Relaxed crystal structures

La2GaGe2 (C2/m), relaxed in r2SCAN:
{"group": "C2/m", "cell": {"a": 11.497, "b": 4.289, "c": 11.003, "beta": 111.1}, "sites": [["La", "4i", 0.0897, 0, 0.4101], ["La", "4i", 0.2982, 0, 0.8538], ["Ga", "4i", 0.4562, 0, 0.2046], ["Ge", "4i", 0.0612, 0, 0.9269], ["Ge", "4i", 0.3406, 0, 0.3578]]}

Ti2GaB2 (P-6m2), relaxed in r2SCAN:
{"group": "P-6m2", "cell": {"a": 3.016, "c": 7.511}, "sites": [["Ti", "2h", "1/3", "2/3", 0.2928], ["Ga", "1a", 0, 0, 0], ["B", "1b", 0, 0, 0.5], ["B", "1f", "2/3", "1/3", 0.5]]}

CoCu2Ga2 (I4/mmm), relaxed in r2SCAN:
{"group": "I4/mmm", "cell": {"a": 2.934, "c": 14.113}, "sites": [["Co", "2a", 0, 0, 0], ["Ga", "4e", 0, 0, 0.4026], ["Cu", "4e", 0, 0, 0.1995]]}

NiCu2ZnGa (I4mm), relaxed in r2SCAN:
{"group": "I4mm", "cell": {"a": 2.962, "c": 13.741}, "sites": [["Ni", "2a", 0, 0, 0], ["Ga", "2a", 0, 0, 0.5946], ["Cu", "2a", 0, 0, 0.1969], ["Cu", "2a", 0, 0, 0.7979], ["Zn", "2a", 0, 0, 0.3969]]}

Ni2Cu3Zn4Ga (P4/mmm), relaxed in r2SCAN:
{"group": "P4/mmm", "cell": {"a": 2.888, "c": 14.582}, "sites": [["Ga", "1a", 0, 0, 0], ["Ni", "2h", 0.5, 0.5, 0.0945], ["Zn", "2g", 0, 0, 0.1944], ["Cu", "2h", 0.5, 0.5, 0.2957], ["Zn", "2g", 0, 0, 0.3982], ["Cu", "1d", 0.5, 0.5, 0.5]]}

Ni2Cu3Be4Ga (P4/mmm), relaxed in r2SCAN:
{"group": "P4/mmm", "cell": {"a": 2.667, "c": 13.972}, "sites": [["Ga", "1a", 0, 0, 0], ["Cu", "2h", 0.5, 0.5, 0.1278], ["Be", "2g", 0, 0, 0.2286], ["Ni", "2h", 0.5, 0.5, 0.3136], ["Be", "2g", 0, 0, 0.4014], ["Cu", "1d", 0.5, 0.5, 0.5]]}

Sc3CoGa11 (P4/mmm), relaxed in r2SCAN:
{"group": "P4/mmm", "cell": {"a": 4.085, "c": 14.714}, "sites": [["Sc", "1a", 0, 0, 0], ["Sc", "2g", 0, 0, 0.2764], ["Co", "1b", 0, 0, 0.5], ["Ga", "1c", 0.5, 0.5, 0], ["Ga", "2h", 0.5, 0.5, 0.278], ["Ga", "4i", 0, 0.5, 0.1379], ["Ga", "4i", 0, 0.5, 0.4122]]}

Ni2Cu4Ga6Al3 (P4/mmm), relaxed in r2SCAN:
{"group": "P4/mmm", "cell": {"a": 2.858, "c": 25.778}, "sites": [["Al", "1a", 0, 0, 0], ["Ni", "2h", 0.5, 0.5, 0.057], ["Al", "2g", 0, 0, 0.1104], ["Cu", "2h", 0.5, 0.5, 0.172], ["Ga", "2g", 0, 0, 0.2321], ["Ga", "2g", 0, 0, 0.3283], ["Cu", "2h", 0.5, 0.5, 0.3897], ["Ga", "2g", 0, 0, 0.4516]]}

MgNiGa2Al11 (I4mm), relaxed in r2SCAN:
{"group": "I4mm", "cell": {"a": 2.838, "c": 58.449}, "sites": [["Ni", "2a", 0, 0, 0], ["Al", "2a", 0, 0, 0.5249], ["Ga", "2a", 0, 0, 0.0597], ["Mg", "2a", 0, 0, 0.5967], ["Ga", "2a", 0, 0, 0.1332], ["Al", "2a", 0, 0, 0.6675], ["Al", "2a", 0, 0, 0.2014], ["Al", "2a", 0, 0, 0.7354], ["Al", "2a", 0, 0, 0.2692], ["Al", "2a", 0, 0, 0.8031], ["Al", "2a", 0, 0, 0.337], ["Al", "2a", 0, 0, 0.8709], ["Al", "2a", 0, 0, 0.4051], ["Al", "2a", 0, 0, 0.9397], ["Al", "2a", 0, 0, 0.4746]]}

Ni3Cu5Zn5Ga2 (P4mm), relaxed in r2SCAN:
{"group": "P4mm", "cell": {"a": 2.77, "c": 24.355}, "sites": [["Ga", "1a", 0, 0, 0], ["Ni", "1b", 0.5, 0.5, 0.0615], ["Zn", "1a", 0, 0, 0.1251], ["Cu", "1b", 0.5, 0.5, 0.1913], ["Zn", "1a", 0, 0, 0.2584], ["Cu", "1b", 0.5, 0.5, 0.3243], ["Cu", "1a", 0, 0, 0.3864], ["Cu", "1b", 0.5, 0.5, 0.4487], ["Zn", "1a", 0, 0, 0.5143], ["Cu", "1b", 0.5, 0.5, 0.5812], ["Zn", "1a", 0, 0, 0.6479], ["Ni", "1b", 0.5, 0.5, 0.7102], ["Zn", "1a", 0, 0, 0.7718], ["Ni", "1b", 0.5, 0.5, 0.8354], ["Ga", "1a", 0, 0, 0.8972]]}

Sc3CoGa2Al9 (P4/mmm), relaxed in r2SCAN:
{"group": "P4/mmm", "cell": {"a": 4.081, "c": 14.794}, "sites": [["Sc", "1a", 0, 0, 0], ["Sc", "2g", 0, 0, 0.2758], ["Co", "1b", 0, 0, 0.5], ["Al", "1c", 0.5, 0.5, 0], ["Ga", "2h", 0.5, 0.5, 0.2789], ["Al", "4i", 0, 0.5, 0.1372], ["Al", "4i", 0, 0.5, 0.413]]}

ScCoGa2Al11 (P4mm), relaxed in PBEsol:
{"group": "P4mm", "cell": {"a": 4.045, "c": 14.695}, "sites": [["Al", "1a", 0, 0, 0], ["Al", "1b", 0.5, 0.5, -0.0003], ["Al", "2c", 0.5, 0, 0.1351], ["Sc", "1a", 0, 0, 0.2788], ["Ga", "1b", 0.5, 0.5, 0.2807], ["Al", "2c", 0.5, 0, 0.4167], ["Co", "1a", 0, 0, 0.5044], ["Al", "2c", 0.5, 0, 0.594], ["Al", "1a", 0, 0, 0.7283], ["Ga", "1b", 0.5, 0.5, 0.7277], ["Al", "2c", 0.5, 0, 0.8654]]}

Sc2CoGa2Al10 (P4/mmm), relaxed in PBEsol:
{"group": "P4/mmm", "cell": {"a": 4.048, "c": 14.827}, "sites": [["Al", "1a", 0, 0, 0], ["Sc", "2g", 0, 0, 0.277], ["Co", "1b", 0, 0, 0.5], ["Al", "1c", 0.5, 0.5, 0], ["Ga", "2h", 0.5, 0.5, 0.2783], ["Al", "4i", 0, 0.5, 0.1353], ["Al", "4i", 0, 0.5, 0.4128]]}

ScMgNiGa2Al10 (P4mm), relaxed in PBEsol:
{"group": "P4mm", "cell": {"a": 4.073, "c": 14.764}, "sites": [["Al", "1a", 0, 0, 0.0014], ["Al", "1b", 0.5, 0.5, 0], ["Al", "2c", 0.5, 0, 0.1324], ["Sc", "1a", 0, 0, 0.2733], ["Ga", "1b", 0.5, 0.5, 0.2771], ["Al", "2c", 0.5, 0, 0.41], ["Ni", "1a", 0, 0, 0.4982], ["Al", "2c", 0.5, 0, 0.5897], ["Mg", "1a", 0, 0, 0.7281], ["Ga", "1b", 0.5, 0.5, 0.7203], ["Al", "2c", 0.5, 0, 0.8682]]}

ScMgNiGa2Al10 (P4mm), relaxed in r2SCAN:
{"group": "P4mm", "cell": {"a": 4.076, "c": 14.738}, "sites": [["Al", "1a", 0, 0, 0.0014], ["Al", "1b", 0.5, 0.5, -0.0001], ["Al", "2c", 0.5, 0, 0.1311], ["Sc", "1a", 0, 0, 0.2735], ["Ga", "1b", 0.5, 0.5, 0.2781], ["Al", "2c", 0.5, 0, 0.4115], ["Ni", "1a", 0, 0, 0.4998], ["Al", "2c", 0.5, 0, 0.5913], ["Mg", "1a", 0, 0, 0.7293], ["Ga", "1b", 0.5, 0.5, 0.7214], ["Al", "2c", 0.5, 0, 0.8697]]}
